Relaxed structures: amorphous SiO2/HfO2 with an oxide layer of 50% Dy and 50% Zr

Each slab has the added oxide between SiO2 below and HfO2 above. Learned potentials melted, quenched and relaxed it. DFT then relaxed only its middle, for up to 12 steps.

A slab (Dy4Hf24O110Si24Zr4), relaxed in r2SCAN:
166
Lattice="10.5 0 0 0 10.5 0 0 0 29" pbc="T T F"
O 4.05 3.231 5.187
O 6.595 4.036 5.259
O 1.349 4.02 5.439
O 7.47 6.649 5.45
O 6.12 1.372 5.596
O 5.039 7.69 5.605
O 3.249 5.728 5.669
Si 5.555 2.891 5.771
O 6.96 9.418 5.806
Si 2.902 4.169 5.919
O 9.084 4.483 5.858
Si 7.578 5.099 6.024
Si 6.583 7.89 6.086
O 8.576 0.774 6.278
Si 0.034 3.964 6.424
Si 3.808 7.034 6.434
Si 7.029 0.372 6.532
O 2.605 8.134 6.543
O 0.008 2.388 6.811
O 0.534 10.145 6.775
Si 9.966 0.881 7.088
O 5.448 2.96 7.378
Si 1.488 8.949 7.429
O 2.979 3.756 7.51
O 0.316 5.029 7.615
O 6.995 5.216 7.559
O 6.71 7.757 7.71
O 4.504 6.445 7.808
O 0.514 7.755 7.985
O 6.599 0.377 8.157
Si 4.164 3.02 8.335
Si 6.077 6.374 8.277
O 2.411 9.719 8.515
O 9.461 0.794 8.618
Si 0.559 6.25 8.626
O 3.743 1.508 8.743
O 1.914 5.94 9.398
Si 2.617 0.523 9.484
O 9.704 6.022 9.57
O 4.909 3.787 9.69
Si 7.13 0.537 9.774
O 7.699 4.12 9.822
O 1.112 1.163 9.924
O 6.043 6.416 9.896
Si 10.093 0.472 10.032
O 6.323 1.834 10.245
Si 9.184 4.652 10.286
O 10.465 9.423 10.339
Si 6.366 3.417 10.443
O 10.267 3.48 10.38
O 6.439 9.79 10.57
O 8.581 0.687 10.704
O 3.219 0.139 10.905
O 3.57 7.136 10.859
Si 2.201 6.279 10.96
Si 5.084 6.712 11.178
O 0.981 7.233 11.431
Si 0.247 8.615 11.712
O 2.188 4.996 11.896
O 9.015 5.024 11.909
O 6.755 3.519 12.124
O 5.014 5.421 12.128
O 5.673 7.89 12.105
Si 5.94 9.479 12.07
Dy 0.669 3.607 12.359
O 9.279 8.344 12.37
O 1.158 9.484 12.7
Zr 2.655 0.255 12.842
O 4.834 10.376 12.839
Si 8.127 4.095 12.915
O 7.058 9.576 13.299
O 1.519 1.825 13.36
O 9.191 3.059 13.584
Si 8.521 8.965 13.635
Zr 5.328 4.729 13.911
O 7.407 5.137 13.937
O 3.81 3.557 14.538
O 9.28 10.098 14.479
O 3.197 9.96 14.711
O 1.122 4.21 14.846
O 8.321 7.827 14.819
Dy 5.481 10.004 15.083
O 4.966 6.159 15.157
O 5.979 1.477 15.305
Dy 10.392 2.116 15.413
Si 2.552 3.645 15.489
O 9.285 4.94 15.895
Zr 7.72 6.092 15.859
O 0.998 7.727 16.011
O 0.599 0.011 16.119
O 6.409 4.278 16.084
Hf 0.574 5.64 16.342
Hf 9.49 9.12 16.268
Zr 2.242 9.401 16.328
O 2.162 2.319 16.382
O 2.669 4.859 16.634
Hf 6.759 2.432 16.785
O 7.581 9.806 16.778
O 8.795 2.213 16.929
O 4.282 9.744 16.982
Hf 4.812 5.351 17.122
O 9.172 7.197 17.204
O 6.524 6.568 17.4
O 4.496 3.278 17.653
O 0.42 3.865 17.66
O 3.846 6.938 17.917
O 9.675 9.867 18.21
O 0.872 6.213 18.266
O 2.187 10.197 18.324
O 6.019 1.163 18.443
Hf 2.226 3.1 18.382
O 7.29 3.36 18.654
Hf 7.612 10.23 18.729
Hf 9.332 3.127 18.838
Hf 4.248 10.287 18.881
O 0.761 1.916 19.2
O 5.382 5.07 19.237
Hf 9.712 6.981 19.154
O 5.943 9.231 19.174
Hf 2.447 6.857 19.258
Hf 5.447 3.125 19.419
Dy 6.102 7.121 19.449
Hf 0.571 10.348 19.465
O 3.568 1.728 19.627
O 2.722 4.825 19.645
O 8.98 5.115 19.639
O 8.62 1.343 19.735
O 0.783 8.258 19.684
O 8.243 8.324 19.731
O 3.472 8.555 19.852
O 4.667 3.264 21.368
O 9.916 3.265 21.363
O 4.665 6.762 21.362
O 9.914 6.764 21.357
O 4.67 10.268 21.368
O 9.918 10.268 21.361
O 2.137 3.265 21.562
O 7.386 3.262 21.561
O 2.133 6.765 21.551
O 7.385 6.764 21.551
O 2.14 10.267 21.562
O 7.387 10.263 21.558
Hf 8.502 1.514 21.845
Hf 3.251 5.016 21.846
Hf 8.501 5.014 21.84
Hf 3.251 8.514 21.843
Hf 8.501 8.513 21.838
Hf 3.254 1.517 21.852
Hf 0.662 6.764 22.943
Hf 5.914 6.762 22.946
Hf 0.664 10.264 22.949
Hf 0.662 3.265 22.951
Hf 5.915 3.263 22.953
Hf 5.915 10.261 22.953
O 4.616 1.517 23.332
O 9.865 1.517 23.323
O 4.615 5.017 23.323
O 9.864 5.02 23.319
O 4.617 8.513 23.318
O 9.866 8.515 23.313
O 1.808 1.515 23.376
O 7.059 1.511 23.372
O 1.806 5.017 23.37
O 7.059 5.015 23.368
O 1.808 8.511 23.368
O 7.06 8.51 23.368

A slab (Dy4Hf24O110Si24Zr4), relaxed in r2SCAN:
166
Lattice="10.5 0 0 0 10.5 0 0 0 29" pbc="T T F"
O 5.556 5.339 5.236
O 2.915 6.08 5.263
O 3.831 10.454 5.275
O 4.749 7.971 5.356
O 6.627 9.704 5.379
O 1.243 9.675 5.51
Si 4.431 6.442 5.741
O 7.293 3.114 5.788
O 9.223 9.119 5.778
Si 5.069 9.499 5.815
O 1.045 4.351 5.897
O 0.517 7.113 5.895
Si 2.395 0.167 6.073
O 1.891 1.73 6.128
O 9.864 2.401 6.199
Si 6.113 4.17 6.234
Si 1.555 5.878 6.152
Si 0.204 8.68 6.286
Si 7.862 9.688 6.456
Si 0.844 2.901 6.633
O 4.822 3.277 6.707
Si 8.362 2.306 6.765
O 8.015 0.734 6.944
O 4.457 6.346 7.355
O 5.171 9.845 7.414
O 6.718 4.893 7.573
O 2.683 10.059 7.56
O 1.917 5.953 7.733
O 7.599 8.615 7.671
O 0.293 8.938 7.893
O 8.348 3.036 8.236
O 0.941 3.118 8.246
Si 4.509 2.993 8.286
Si 3.371 5.82 8.418
Si 4.021 10.445 8.396
O 3.85 1.557 8.485
Si 7.117 3.914 8.817
O 3.652 4.265 8.836
O 5.904 2.883 9.083
Si 7.934 8.121 9.152
Si 10.353 9.611 9.314
O 10.267 0.74 9.357
O 8.796 6.766 9.609
O 3.388 6.619 9.804
O 8.832 9.291 9.793
O 4.264 9.822 9.85
Si 1.097 3.43 9.868
O 6.616 7.57 9.945
O 7.276 4.759 10.133
O 10.086 3.139 10.438
O 1.533 4.883 10.461
O 0.855 9.082 10.452
Si 9.635 1.6 10.603
O 1.993 2.222 10.578
Si 7.509 6.291 10.557
O 8.061 1.425 10.874
Si 2.66 5.941 11.116
Si 4.414 9.996 11.447
O 5.601 0.531 11.778
O 2.675 10.299 11.788
O 0.07 1.052 11.934
Si 1.779 1.344 11.926
O 1.993 7.268 11.869
Si 1.499 8.8 11.904
Si 6.867 1.595 12.04
O 6.146 3.01 12.038
O 3.712 5.168 12.021
O 7.155 6.176 12.1
O 4.626 8.649 12.259
Zr 5.612 4.816 12.832
O 0.718 9.266 13.217
O 2.222 1.91 13.29
O 7.758 1.344 13.391
O 5.341 6.593 13.844
Si 4.714 8.069 13.822
Zr 9.518 0.186 13.882
O 9.409 5.953 13.867
O 8.53 9.111 14.102
Dy 7.606 6.977 14.212
O 6.759 4.429 14.383
O 3.272 8.116 14.451
O 5.892 8.88 14.609
O 1.218 4.233 14.927
O 0.394 0.48 15.345
Dy 2.24 2.376 15.406
Zr 10.335 5.398 15.423
Dy 1.702 9.074 15.444
Dy 7.167 2.634 15.52
O 4.01 3.678 15.594
O 3.165 0.287 15.675
O 8.501 0.711 15.734
O 0.31 7.383 15.975
Hf 7.135 9.608 15.97
O 5.934 0.715 16.238
O 8.977 3.913 16.212
O 8.058 7.647 16.337
Hf 4.216 0.265 17.267
Hf 9.927 0.619 17.294
O 6.15 3.097 17.408
Zr 4.289 4.132 17.433
O 3.035 8.94 17.448
O 0.685 2.273 17.531
O 2.949 5.931 17.487
O 3.457 2.14 17.622
O 5.586 5.872 17.636
Hf 9.65 7.714 17.622
O 5.668 8.996 17.578
O 0.441 9.386 17.566
O 10.421 5.64 17.767
O 8.394 9.694 17.886
Hf 4.213 7.402 18.047
Hf 9.667 3.707 18.093
O 8.608 1.902 18.285
O 8.082 7.345 19.047
Hf 6.839 2.444 19.133
O 2.85 4.038 19.115
Hf 1.654 5.738 19.108
O 3.043 0.335 19.227
Hf 2.001 2.152 19.163
O 8.111 4.224 19.209
Hf 6.83 5.762 19.204
Hf 6.918 9.119 19.169
Hf 1.751 9.256 19.195
O 6.062 0.538 19.464
O 2.893 7.456 19.548
O 0.353 7.578 19.512
O 0.46 0.525 19.584
O 0.441 3.96 19.675
O 5.589 4.049 19.689
O 5.589 7.529 19.671
O 1.569 2.272 21.282
O 6.819 2.272 21.28
O 1.571 5.772 21.284
O 6.82 5.773 21.282
O 1.573 9.267 21.287
O 6.821 9.27 21.282
O 4.293 2.28 21.476
O 9.542 2.271 21.474
O 4.291 5.782 21.478
O 9.543 5.775 21.478
O 4.293 9.277 21.477
O 9.544 9.271 21.477
Hf 0.158 0.522 21.765
Hf 5.408 0.528 21.763
Hf 0.158 4.023 21.764
Hf 5.407 4.03 21.764
Hf 0.162 7.523 21.769
Hf 5.41 7.529 21.766
Hf 2.822 2.278 22.866
Hf 8.07 2.271 22.864
Hf 2.822 5.779 22.87
Hf 8.073 5.772 22.867
Hf 2.825 9.276 22.871
Hf 8.074 9.271 22.867
O 1.527 0.528 23.239
O 6.775 0.526 23.238
O 1.526 4.028 23.24
O 6.776 4.026 23.238
O 1.531 7.523 23.245
O 6.781 7.524 23.24
O 3.968 0.529 23.288
O 9.218 0.522 23.289
O 3.969 4.03 23.29
O 9.218 4.02 23.288
O 3.974 7.53 23.297
O 9.223 7.524 23.295

A slab (Dy4Hf24O110Si24Zr4), relaxed in r2SCAN:
166
Lattice="10.5 0 0 0 10.5 0 0 0 29" pbc="T T F"
O 7.792 6.409 5.185
O 9.318 0.576 5.298
O 6.5 4.325 5.338
O 5.131 6.697 5.293
O 0.735 9.336 5.322
O 4.4 3.028 5.375
O 9.634 3.344 5.468
O 7.236 1.981 5.623
O 1.735 3.892 5.56
O 2.828 7.731 5.582
O 10.344 5.91 5.676
Si 6.416 5.857 5.759
Si 5.953 2.95 5.939
O 9.013 8.357 5.938
Si 8.843 1.992 5.958
Si 9.833 9.723 6.034
Si 0.259 4.372 6.079
Si 9.035 6.769 6.14
Si 2.049 9.017 6.179
Si 3.193 3.701 6.288
O 2.794 10.474 6.287
Si 3.943 6.858 6.395
O 3.531 5.275 6.769
O 3.059 2.506 7.41
O 6.294 5.914 7.388
O 9.304 1.963 7.527
O 5.747 2.725 7.528
Si 2.815 0.906 7.64
O 4.352 7.884 7.631
O 9.842 10.011 7.634
O 0.318 4.396 7.706
O 8.743 6.346 7.713
O 1.593 8.544 7.662
O 1.346 0.961 8.33
Si 10.226 0.905 8.361
O 3.918 0.04 8.525
Si 7.461 5.685 8.49
O 7.516 4.09 8.807
Si 6.263 3.114 8.943
Si 4.15 8.949 8.873
Si 1.545 8.058 9.169
O 5.058 3.954 9.604
O 1.737 6.533 9.737
O 6.594 1.81 9.839
O 7.153 6.524 9.875
O 5.309 8.437 9.888
O 2.814 8.843 9.864
O 9.808 0.874 9.96
O 0.333 8.369 10.277
Si 5.937 7.173 10.711
Si 4.892 4.302 11.148
Si 0.837 6.909 11.072
O 9.719 3.065 11.3
O 5.068 5.912 11.277
Si 9.485 1.457 11.443
Si 6.46 1.687 11.438
O 10.327 5.723 11.392
O 3.418 3.869 11.556
O 5.591 0.345 11.733
O 5.974 3.24 11.926
Dy 1.716 9.931 11.93
O 7.941 1.446 12.065
O 6.282 8.017 12.078
Si 10.236 4.303 12.179
O 2.584 1.44 12.391
O 1.514 7.578 12.377
Si 5.46 9.441 12.546
O 10.324 0.623 12.558
Si 2.535 3.031 12.588
O 1.148 3.813 12.693
O 3.868 9.158 12.73
O 9.302 4.599 13.446
O 6.339 9.523 13.905
O 3.008 5.819 14.044
O 3.159 3.197 14.084
Dy 7.332 3.58 14.094
O 6.331 5.5 14.069
O 1.717 9.781 14.137
Zr 2.711 7.779 14.192
O 5.829 1.948 14.313
Zr 6.597 7.283 14.575
O 8.588 7.091 14.702
Dy 3.158 0.951 14.76
Dy 10.156 0.43 15.03
Si 2.946 4.554 15.015
O 4.574 7.835 15.137
Zr 6.65 0.511 15.348
O 8.329 1.902 15.334
Hf 9.906 5.77 15.288
O 1.116 7.364 15.448
O 1.286 1.759 15.474
O 8.343 9.68 15.486
O 1.462 4.489 15.742
O 4.721 10.426 15.849
O 8.495 4.476 15.936
O 4.181 4.311 16.034
O 6.685 7.246 16.891
Zr 4.659 8.769 17.03
O 10.302 9.512 17.11
O 2.709 9.571 17.071
O 3.155 1.75 17.195
Hf 1.309 2.85 17.178
O 9.806 6.863 17.179
Hf 8.371 8.668 17.205
O 6.582 9.791 17.24
O 10.018 1.613 17.253
O 6.448 2.129 17.271
Hf 8.483 2.998 17.347
O 3.157 7.112 17.298
Hf 1.304 8.099 17.402
Hf 4.581 3.152 17.625
O 10.31 4.074 17.903
O 2.686 4.062 18.247
O 7.952 4.717 18.577
O 5.098 4.795 18.649
Hf 6.559 6.189 18.72
Hf 10.166 0.348 18.848
Hf 2.945 0.381 18.792
Hf 6.516 0.631 18.818
Hf 9.761 5.734 18.838
Hf 3.259 5.867 18.815
O 4.72 9.946 18.851
O 8.363 9.904 18.86
O 1.232 6.768 19.077
O 1.311 9.643 19.147
O 1.303 1.792 19.155
O 8.25 1.945 19.218
O 8.284 7.232 19.244
O 4.789 1.935 19.303
O 4.86 7.245 19.259
O 3.041 0.763 20.91
O 6.542 0.764 20.912
O 10.044 0.762 20.91
O 3.044 6.015 20.902
O 6.545 6.015 20.904
O 10.044 6.014 20.902
O 3.041 3.289 21.097
O 6.542 3.291 21.099
O 10.044 3.289 21.1
O 3.048 8.542 21.099
O 6.547 8.544 21.096
O 10.043 8.541 21.099
Hf 1.292 2.172 21.392
Hf 4.791 2.175 21.389
Hf 8.292 2.174 21.391
Hf 1.296 7.426 21.382
Hf 4.797 7.426 21.383
Hf 8.294 7.426 21.385
Hf 3.043 4.762 22.485
Hf 6.544 4.763 22.487
Hf 10.045 4.762 22.487
Hf 3.046 10.01 22.493
Hf 6.545 10.01 22.493
Hf 10.044 10.009 22.494
O 1.291 0.803 22.868
O 4.789 0.807 22.866
O 8.296 0.805 22.866
O 1.294 3.613 22.917
O 4.791 3.617 22.911
O 8.293 3.615 22.914
O 1.292 6.055 22.855
O 4.794 6.058 22.857
O 8.296 6.056 22.859
O 1.296 8.86 22.913
O 4.799 8.863 22.915
O 8.292 8.861 22.918

A slab (Dy4Hf24O110Si24Zr4), relaxed in r2SCAN:
166
Lattice="10.5 0 0 0 10.5 0 0 0 29" pbc="T T F"
O 3.676 7.601 5.32
O 5.307 5.463 5.535
O 3.082 10.198 5.454
O 2.122 2.226 5.616
O 2.661 4.949 5.61
O 0.123 4.007 5.811
O 5.762 9.239 5.827
Si 3.829 6.07 5.917
O 0.396 0.261 6.044
Si 4.127 9.036 5.999
O 7.866 4.524 6.069
O 7.292 7.121 6.06
O 8.358 9.813 6.123
Si 1.979 0.696 6.192
O 8.884 2.026 6.17
Si 1.704 3.715 6.173
Si 6.698 5.622 6.416
Si 9.169 3.607 6.494
Si 7.172 8.71 6.492
Si 9.377 0.523 6.622
O 3.804 6.419 7.5
O 4.008 9.13 7.615
O 2.336 0.606 7.787
O 1.901 3.538 7.776
O 6.119 5.39 7.968
O 9.402 3.874 8.079
O 7.287 8.563 8.126
O 9.405 0.626 8.249
O 8.967 6.445 8.363
Si 3.455 10.267 8.611
Si 4.685 5.792 8.691
Si 9.754 5.168 8.984
O 0.86 5.498 9.036
Si 8.414 7.812 9.037
O 4.608 0.813 9.134
Si 2.004 4.339 9.143
O 3.56 4.763 9.29
O 9.628 8.843 9.419
Si 9.691 10.467 9.692
O 2.84 9.508 9.896
O 5.142 6.721 9.961
O 1.487 3.23 10.195
O 0.552 0.68 10.261
O 7.658 7.231 10.33
O 9.246 4.803 10.492
Si 4.577 1.554 10.57
O 5.051 3.063 10.683
O 8.551 0.23 10.841
Si 1.44 1.842 10.976
Si 6.365 6.574 11.05
O 3.055 1.477 11.201
Si 2.969 8.952 11.424
O 6.345 5.01 11.515
O 5.559 0.787 11.56
O 2.325 7.509 11.577
O 4.582 8.897 11.789
Si 5.037 4.126 11.917
O 3.719 5.011 11.941
Si 9.642 4.761 12.079
O 0.733 5.01 12.139
O 9.015 8.626 12.395
Si 8.437 10.156 12.353
O 1.055 2.044 12.525
O 6.588 7.283 12.509
O 2.272 9.908 12.521
Si 5.401 10.053 12.569
Zr 2.244 6.011 12.84
O 9.239 3.461 12.95
O 8.847 5.956 12.876
O 6.938 9.828 13.003
Si 8.14 7.409 13.065
O 5.029 3.422 13.426
O 8.992 0.599 13.508
Zr 2.536 1.024 13.635
O 4.544 10.497 13.863
Zr 10.136 2.26 14.318
O 0.821 0.409 14.479
O 1.166 6.377 14.498
O 3.475 5.217 14.67
O 8.142 7.581 14.653
Si 4.775 4.242 14.867
O 1.697 2.882 15.06
O 6.278 4.64 15.359
Dy 8.139 9.853 15.413
O 3.037 0.721 15.632
Dy 8.255 5.537 15.56
O 6.483 0.818 15.72
O 10.103 4.29 15.656
Hf 1.552 4.958 15.748
O 9.081 1.683 15.964
O 6.241 8.69 16.033
Hf 1.342 9.783 16.032
Hf 4.864 10.153 15.952
O 3.026 8.703 16.077
O 10.098 8.82 16.102
O 4.329 3.324 16.169
Dy 6.439 2.553 16.97
Hf 2.809 2.145 17.093
O 1.101 0.938 17.291
O 1.716 6.272 17.367
O 4.639 1.237 17.462
O 8.178 6.778 17.464
Dy 9.99 2.812 17.643
O 8.114 4.067 17.569
O 1.537 3.734 17.656
O 4.806 6.671 17.754
O 8.17 9.392 17.773
O 4.735 9.283 17.934
Zr 3.09 7.861 18.047
Hf 6.447 8.011 18.005
Hf 9.82 8.095 18.007
O 1.242 8.971 18.036
O 6.669 1.33 18.916
O 2.844 1.337 19.121
O 10.115 6.443 19.108
O 9.887 1.222 19.206
Hf 1.406 5.216 19.203
Hf 8.236 5.304 19.183
Hf 1.21 0.127 19.28
Hf 4.71 0.273 19.286
Hf 8.186 0.164 19.367
Hf 4.807 5.403 19.398
O 6.632 6.605 19.507
O 2.947 6.591 19.614
O 10.02 4.037 19.669
O 3.183 4.103 19.698
O 6.38 4.101 19.666
O 9.905 9.223 19.741
O 6.469 9.331 19.747
O 3.039 9.365 19.748
O 1.254 5.226 21.392
O 4.757 5.229 21.394
O 8.246 5.227 21.395
O 1.252 10.474 21.387
O 4.753 10.477 21.382
O 8.243 10.476 21.384
O 1.257 2.697 21.581
O 4.754 2.7 21.586
O 8.252 2.7 21.584
O 1.256 7.947 21.583
O 4.758 7.946 21.586
O 8.255 7.946 21.583
Hf 3.006 3.813 21.874
Hf 6.503 3.817 21.877
Hf 10.005 3.813 21.872
Hf 3.007 9.061 21.867
Hf 6.505 9.063 21.867
Hf 10.004 9.062 21.869
Hf 1.255 1.224 22.971
Hf 4.753 1.222 22.97
Hf 8.251 1.226 22.97
Hf 1.256 6.476 22.975
Hf 4.757 6.476 22.98
Hf 8.254 6.477 22.979
O 3.005 5.179 23.349
O 10.006 5.179 23.347
O 3.007 10.427 23.34
O 6.5 10.43 23.341
O 9.997 10.429 23.34
O 3.002 2.369 23.4
O 6.503 2.372 23.4
O 10.006 2.37 23.393
O 6.502 5.18 23.358
O 3.006 7.621 23.398
O 6.508 7.624 23.402
O 10.005 7.622 23.398

A slab (Dy4Hf24O110Si24Zr4), relaxed in r2SCAN:
166
Lattice="10.5 0 0 0 10.5 0 0 0 29" pbc="T T F"
O 2.317 4.683 5.084
O 10.159 4.002 5.247
O 4.77 3.497 5.278
O 4.715 6.122 5.355
O 7.372 3.883 5.636
Si 3.841 4.795 5.677
O 1.594 2.268 5.858
Si 1.159 3.825 5.873
O 6.919 7.622 5.889
O 6.469 1.469 6.11
O 2.811 0.039 6.23
Si 6.066 3.047 6.161
Si 8.874 3.632 6.198
O 8.157 9.908 6.231
Si 5.41 7.195 6.365
O 4.389 8.449 6.433
O 8.982 2.022 6.492
O 9.612 7.793 6.645
Si 7.846 0.887 6.787
Si 8.081 8.376 6.772
Si 2.26 1.358 7.007
Si 3.17 9.232 7.124
O 3.602 4.779 7.276
O 1.856 8.238 7.29
O 1.033 4.197 7.46
O 8.996 4.578 7.521
O 5.712 3.369 7.733
O 3.384 2.216 7.819
Si 0.318 7.854 7.766
O 5.585 6.609 7.88
O 1.217 0.791 8.11
Si 4.162 3.597 8.218
O 7.567 8.204 8.332
O 7.768 0.681 8.373
Si 10.361 4.846 8.374
O 0.245 6.421 8.539
O 3.718 9.927 8.5
O 10.392 9.069 8.742
Si 6.3 7.436 9.069
Si 1.065 10.101 9.275
O 10.321 4.03 9.743
O 3.716 4.234 9.729
O 5.075 8.231 9.822
Si 7.881 0.687 9.979
O 2.191 9.041 9.986
Si 3.818 9.263 9.959
O 6.897 6.485 10.201
O 8.821 1.921 10.306
O 6.374 0.894 10.547
O 0.486 0.278 10.601
O 8.537 9.873 10.73
Si 9.354 3.32 10.854
O 9.448 6.354 10.857
O 7.977 4.216 10.974
O 1.754 6.067 10.973
Si 3.091 5.04 11.083
Si 7.963 5.806 11.173
O 4.181 10.156 11.245
Si 10.007 9.813 11.472
Si 0.36 6.705 11.608
Si 5.292 0.735 11.721
O 0.197 8.34 11.701
O 4.261 5.782 11.926
O 4.463 2.105 11.973
O 2.53 3.852 12.102
O 10.126 3.191 12.217
O 7.516 6.102 12.736
O 9.932 0.068 12.889
Si 3.481 2.872 12.985
O 5.982 0.363 13.126
O 0.126 6.063 13.102
Dy 5.443 5.716 13.699
O 2.429 2.029 13.9
Dy 0.561 3.515 14.04
O 4.45 3.726 14.03
Zr 8.989 6.129 14.271
O 8.842 8.421 14.357
O 8.861 4.209 14.621
Hf 9.707 10.316 14.749
O 1.975 4.901 14.988
Zr 5.875 0.688 15.069
O 3.974 0.164 15.317
O 7.998 0.676 15.255
O 0.141 1.541 15.387
O 7.23 6.512 15.435
O 1.039 9.325 15.519
Zr 2.198 0.759 15.694
O 4.66 5.885 15.799
Zr 3.45 4.245 15.912
Hf 7.735 8.303 15.999
O 10.231 6.784 16.072
O 6.095 9.399 16.109
O 5.987 2.364 16.178
Dy 8.412 2.738 16.222
O 2.543 2.5 16.591
O 10.374 3.955 16.629
Si 0.351 8.261 16.564
O 9.458 9.091 16.87
O 1.642 0.65 17.827
O 7.303 4.058 17.814
Hf 0.375 5.593 17.8
Dy 5.624 6.078 17.799
O 1.307 7.664 17.765
Hf 0.772 2.604 17.883
O 4.621 4.108 17.873
O 2.111 4.563 17.851
O 7.095 7.877 17.927
O 7.035 0.722 17.998
O 9.463 1.731 18.143
Hf 5.727 9.541 18.145
O 4.297 8.198 18.23
O 4.499 0.607 18.252
Hf 5.748 2.444 18.302
O 9.293 6.343 18.827
O 10.198 4.064 19.09
Hf 8.393 0.679 19.439
Hf 2.874 0.841 19.42
Hf 2.731 7.642 19.398
Hf 3.246 4.314 19.502
Hf 8.302 4.464 19.488
O 4.155 6.073 19.521
Hf 8.309 7.891 19.56
O 9.415 9.502 19.608
O 1.71 2.517 19.801
O 4.282 2.534 19.771
O 7.185 2.559 19.919
O 1.594 6.021 19.917
O 6.794 9.497 19.942
O 7.027 6.036 19.953
O 2.154 9.51 19.974
O 2.903 0.779 21.589
O 8.154 0.772 21.597
O 2.901 4.28 21.593
O 8.152 4.278 21.596
O 2.897 7.788 21.591
O 8.148 7.777 21.595
O 0.377 0.78 21.784
O 5.628 0.778 21.79
O 0.376 4.281 21.785
O 5.628 4.279 21.79
O 0.372 7.781 21.785
O 5.623 7.779 21.787
Hf 1.493 2.53 22.074
Hf 6.743 2.528 22.082
Hf 1.49 6.032 22.075
Hf 6.74 6.031 22.081
Hf 1.492 9.53 22.073
Hf 6.742 9.529 22.08
Hf 4.156 0.777 23.174
Hf 9.411 0.776 23.176
Hf 4.156 4.278 23.177
Hf 9.408 4.278 23.178
Hf 4.153 7.78 23.175
Hf 9.406 7.779 23.177
O 2.864 2.531 23.546
O 2.861 6.034 23.546
O 2.863 9.535 23.547
O 0.057 2.527 23.598
O 5.305 2.528 23.603
O 8.117 2.53 23.552
O 0.055 6.029 23.6
O 5.301 6.029 23.603
O 8.114 6.031 23.551
O 0.057 9.529 23.6
O 5.304 9.527 23.602
O 8.114 9.528 23.553
